Relaxed structures: F-43m GaSb(111)A on P-3m1 BaMg2Bi2(0001)

4 cells of GaSb(111)A on 3 of BaMg2Bi2(0001), with [1-10] along [1-100]; the film is strained by −2.6% and −2.6% in the plane and +1.4% along its normal. The learned potential PET-MAD placed the film on the substrate, for up to three pairs of terminations. DFT then relaxed up to 6 Å on each side of the interface, with the rest of the substrate held and the rest of the film rigid, and the same atoms of each slab alone.

The interface (9 Ba, 18 Bi, 28 Ga, 18 Mg and 28 Sb atoms), relaxed in r2SCAN+rVV10:
101
Lattice="0 8.4186 0 -7.2907 -4.2093 0 0 0 61.44" pbc="T T F"
Mg -4.864 -2.804 6.79
Mg -2.433 1.406 6.79
Mg -0.003 5.615 6.79
Bi -2.431 -1.402 7.342
Bi -4.861 2.807 7.342
Bi -0.001 2.807 7.342
Ba -7.288 -4.205 9.643
Ba -4.858 0.004 9.643
Ba -2.428 4.213 9.643
Bi -4.861 -2.806 11.845
Bi -2.43 1.403 11.845
Bi 0 5.612 11.845
Mg -2.43 -1.403 12.777
Mg -4.861 2.806 12.777
Mg 0 2.806 12.777
Mg -4.861 -2.806 14.792
Mg -2.43 1.403 14.792
Mg 0 5.612 14.792
Bi -2.43 -1.403 15.724
Bi -4.861 2.806 15.724
Bi 0 2.806 15.724
Ba -4.861 0 17.909
Ba 0 0 17.909
Ba -2.43 4.209 17.909
Bi -4.861 -2.806 20.094
Bi -2.43 1.403 20.094
Bi 0 5.612 20.094
Mg -2.43 -1.403 21.025
Mg -4.861 2.806 21.025
Mg 0 2.806 21.025
Mg -4.861 -2.806 23.04
Mg -2.43 1.403 23.04
Mg 0 5.612 23.04
Bi -2.43 -1.403 23.972
Bi -4.861 2.806 23.972
Bi 0 2.806 23.972
Ba -7.283 -4.2 26.148
Ba -4.869 -0.009 26.15
Ba -2.419 4.191 26.156
Bi -7.287 1.404 28.331
Bi -2.43 1.377 28.339
Bi -4.851 5.602 28.343
Mg -2.421 6.999 29.004
Mg -4.843 2.793 29.202
Mg -0.028 2.789 29.814
Ga -3.408 0.898 31.097
Ga -7.198 2.465 31.061
Ga -3.98 5.035 31.073
Sb -6.476 -3.477 31.766
Sb -5.936 0.308 31.755
Sb -2.251 3.132 31.756
Sb -2.398 7.003 31.943
Ga -5.949 0.611 34.392
Ga -2.471 2.941 34.397
Ga -6.197 4.816 34.398
Ga -2.413 6.998 34.626
Sb -4.89 -1.538 35.393
Sb -1.295 0.791 35.392
Sb -4.883 2.786 35.363
Sb -1.097 4.905 35.397
Ga -4.86 -1.409 38.024
Ga -1.214 0.695 38.024
Ga -4.86 2.8 38.024
Ga -1.214 4.905 38.024
Sb -3.645 0.695 38.959
Sb 0 2.8 38.959
Sb -3.645 4.905 38.959
Sb 0 7.009 38.959
Ga -3.645 0.695 41.601
Ga 0.001 2.8 41.601
Ga -3.645 4.905 41.601
Ga 0.001 7.009 41.601
Sb -6.075 0.695 42.536
Sb -2.43 2.8 42.536
Sb -6.075 4.904 42.536
Sb -2.43 7.009 42.536
Ga -6.075 0.695 45.178
Ga -2.43 2.8 45.178
Ga -6.075 4.905 45.178
Ga -2.43 7.009 45.178
Sb -4.86 -1.41 46.114
Sb -1.215 0.695 46.114
Sb -4.86 2.8 46.114
Sb -1.215 4.904 46.114
Ga -4.86 -1.409 48.755
Ga -1.214 0.695 48.755
Ga -4.86 2.8 48.755
Ga -1.214 4.905 48.755
Sb -3.645 4.904 49.52
Sb -7.29 -1.409 49.748
Sb -3.648 0.694 49.744
Sb -7.289 2.797 49.745
Ga -3.631 4.903 52.038
Ga -7.223 -1.279 52.466
Ga -3.8 0.698 52.461
Ga -7.213 2.67 52.466
Sb -6.032 4.907 53.248
Sb -2.454 2.831 53.265
Sb -2.45 6.979 53.252
Sb -6.078 0.692 53.691
Ga -3.652 4.912 54.667

The strained slab of F-43m GaSb(111)A alone (28 Ga and 28 Sb atoms), relaxed in r2SCAN+rVV10:
56
Lattice="0 8.4186 0 -7.2907 -4.2093 0 0 0 36" pbc="T T F"
Sb -6.328 0.24 6.547
Ga -3.804 0.861 6.547
Ga -7.053 2.737 6.548
Ga -3.708 4.775 6.548
Sb -6.23 -3.226 6.559
Sb -2.084 2.799 6.559
Sb -2.402 -1.378 6.66
Ga -6.096 0.642 9.219
Ga -2.433 2.777 9.233
Ga -6.078 4.882 9.233
Ga -2.428 6.993 9.339
Sb -4.875 -1.441 10.227
Sb -1.206 0.692 10.227
Sb -4.874 2.758 10.182
Sb -1.218 4.866 10.227
Ga -4.861 -1.43 12.852
Ga -1.216 0.674 12.852
Ga -4.861 2.779 12.852
Ga -1.216 4.883 12.852
Sb -3.646 0.674 13.787
Sb -0.001 2.779 13.787
Sb -3.646 4.883 13.787
Sb -0.001 6.988 13.787
Ga -3.646 0.674 16.429
Ga 0 2.779 16.429
Ga -3.646 4.883 16.429
Ga 0 6.988 16.429
Sb -6.076 0.674 17.364
Sb -2.431 2.779 17.364
Sb -6.076 4.883 17.364
Sb -2.431 6.988 17.364
Ga -6.076 0.674 20.006
Ga -2.431 2.779 20.006
Ga -6.076 4.883 20.006
Ga -2.431 6.988 20.006
Sb -4.861 -1.431 20.942
Sb -1.216 0.674 20.942
Sb -4.861 2.779 20.942
Sb -1.216 4.883 20.942
Ga -4.861 -1.43 23.583
Ga -1.216 0.674 23.583
Ga -4.861 2.779 23.583
Ga -1.216 4.883 23.583
Sb -3.646 4.883 24.348
Sb -3.649 0.673 24.572
Sb 0 2.779 24.576
Sb 0 6.985 24.573
Ga -3.632 4.882 26.866
Ga -7.224 -1.3 27.294
Ga -3.801 0.677 27.289
Ga -7.214 2.649 27.294
Sb -2.455 2.809 28.093
Sb -6.033 4.886 28.076
Sb -2.451 6.958 28.08
Sb -6.079 0.671 28.519
Ga -3.653 4.891 29.495

The interface (9 Ba, 18 Bi, 28 Ga, 18 Mg and 28 Sb atoms), relaxed in r2SCAN+rVV10:
101
Lattice="0 8.4186 0 -7.2907 -4.2093 0 0 0 61.44" pbc="T T F"
Mg -4.864 -2.804 6.761
Mg -2.433 1.406 6.761
Mg -0.003 5.615 6.761
Bi -2.431 -1.402 7.313
Bi -4.861 2.807 7.313
Bi -0.001 2.807 7.313
Ba -7.288 -4.205 9.614
Ba -4.858 0.004 9.614
Ba -2.428 4.213 9.614
Bi -4.861 -2.806 11.817
Bi -2.43 1.403 11.817
Bi 0 5.612 11.817
Mg -2.43 -1.403 12.749
Mg -4.861 2.806 12.749
Mg 0 2.806 12.749
Mg -4.861 -2.806 14.763
Mg -2.43 1.403 14.763
Mg 0 5.612 14.763
Bi -2.43 -1.403 15.695
Bi -4.861 2.806 15.695
Bi 0 2.806 15.695
Ba -4.861 0 17.88
Ba 0 0 17.88
Ba -2.43 4.209 17.88
Bi -4.861 -2.806 20.065
Bi -2.43 1.403 20.065
Bi 0 5.612 20.065
Mg -2.43 -1.403 20.997
Mg -4.861 2.806 20.997
Mg 0 2.806 20.997
Mg -4.861 -2.806 23.011
Mg -2.43 1.403 23.011
Mg 0 5.612 23.011
Bi -2.43 -1.403 23.943
Bi -4.861 2.806 23.943
Bi 0 2.806 23.943
Ba -4.925 0.05 26.093
Ba -2.351 4.231 26.14
Ba -0.007 8.312 26.138
Bi -4.868 -2.807 28.062
Bi -2.457 1.373 28.071
Bi -0.016 5.517 28.906
Mg -4.713 2.875 29.305
Mg -2.638 -1.308 29.404
Sb -0.089 0.812 29.662
Mg -5.811 -0.843 30.069
Ga -3.792 3.503 31.661
Ga -3.673 -0.658 31.823
Ga -0.179 5.734 31.898
Ga -0.111 1.546 32.282
Sb -2.627 1.482 32.928
Sb -6.133 3.559 32.942
Sb -2.63 5.563 32.857
Sb -6.102 -0.507 32.994
Ga -2.536 5.615 35.523
Ga -6.194 -0.688 35.64
Ga -2.543 1.403 35.559
Ga -6.21 3.503 35.573
Sb -4.979 -2.802 36.505
Sb -1.333 -0.698 36.505
Sb -4.979 1.407 36.505
Sb -1.333 3.512 36.505
Ga -4.978 -2.802 39.147
Ga -1.333 -0.697 39.147
Ga -4.978 1.407 39.147
Ga -1.333 3.512 39.147
Sb -3.763 -0.697 40.082
Sb -0.118 1.407 40.082
Sb -3.763 3.512 40.082
Sb -0.118 5.616 40.082
Ga -3.763 -0.697 42.724
Ga -0.118 1.407 42.724
Ga -3.763 3.512 42.724
Ga -0.118 5.617 42.724
Sb -6.194 -0.697 43.659
Sb -2.548 1.407 43.659
Sb -6.194 3.512 43.659
Sb -2.548 5.616 43.659
Ga -6.193 -0.697 46.301
Ga -2.548 1.407 46.301
Ga -6.193 3.512 46.301
Ga -2.548 5.617 46.301
Sb -4.979 -2.802 47.237
Sb -1.333 -0.698 47.237
Sb -4.979 1.407 47.237
Sb -1.333 3.512 47.237
Ga -4.979 -2.804 49.867
Ga -1.334 -0.707 49.887
Ga -4.988 1.407 49.888
Ga -1.332 3.513 49.888
Sb -3.766 -0.695 50.835
Sb -0.122 1.401 50.832
Sb -3.764 3.505 50.837
Sb -0.121 5.613 50.81
Ga -6.859 -2.813 53.431
Ga -4.041 -1.171 53.432
Ga -4.043 3.984 53.434
Ga -0.129 5.616 53.439
Sb -6.248 -0.625 54.685
Sb -6.242 3.425 54.696
Sb -2.468 5.615 54.699

The strained slab of F-43m GaSb(111)A alone (28 Ga and 28 Sb atoms), relaxed in r2SCAN+rVV10:
56
Lattice="0 8.4186 0 -7.2907 -4.2093 0 0 0 38.4" pbc="T T F"
Sb -6.228 3.458 6.813
Ga -7.254 -3.191 8.704
Ga -7.239 1.706 8.712
Ga -4.183 3.454 8.704
Ga -3.794 -0.746 9.415
Sb -6.358 -0.751 9.561
Sb -2.51 1.478 9.557
Sb -2.517 5.449 9.561
Sb -6.222 3.469 10.339
Ga -6.246 -0.734 12.322
Ga -2.554 1.401 12.324
Ga -2.557 5.555 12.322
Ga -6.216 3.476 12.819
Sb -5.001 -2.836 13.379
Sb -1.355 -0.732 13.379
Sb -5.001 1.373 13.379
Sb -1.355 3.478 13.379
Ga -5 -2.836 16.021
Ga -1.355 -0.732 16.021
Ga -5 1.373 16.021
Ga -1.355 3.478 16.021
Sb -3.786 -0.732 16.956
Sb -0.14 1.373 16.956
Sb -3.786 3.478 16.956
Sb -0.14 5.582 16.956
Ga -3.785 -0.732 19.598
Ga -0.14 1.373 19.598
Ga -3.785 3.478 19.598
Ga -0.14 5.582 19.598
Sb -6.216 -0.732 20.534
Sb -2.57 1.373 20.534
Sb -6.216 3.478 20.534
Sb -2.57 5.582 20.534
Ga -6.215 -0.732 23.175
Ga -2.57 1.373 23.175
Ga -6.215 3.478 23.175
Ga -2.57 5.582 23.175
Sb -5.001 -2.836 24.111
Sb -1.355 -0.732 24.111
Sb -5.001 1.373 24.111
Sb -1.355 3.478 24.111
Ga -5.001 -2.838 26.741
Ga -1.356 -0.741 26.762
Ga -5.01 1.373 26.762
Ga -1.354 3.479 26.762
Sb -3.788 -0.729 27.709
Sb -0.145 1.366 27.706
Sb -3.786 3.471 27.711
Sb -0.143 5.578 27.684
Ga -6.881 -2.847 30.305
Ga -4.063 -1.205 30.306
Ga -4.066 3.95 30.308
Ga -0.151 5.582 30.313
Sb -6.27 -0.659 31.56
Sb -6.264 3.391 31.57
Sb -2.49 5.581 31.573
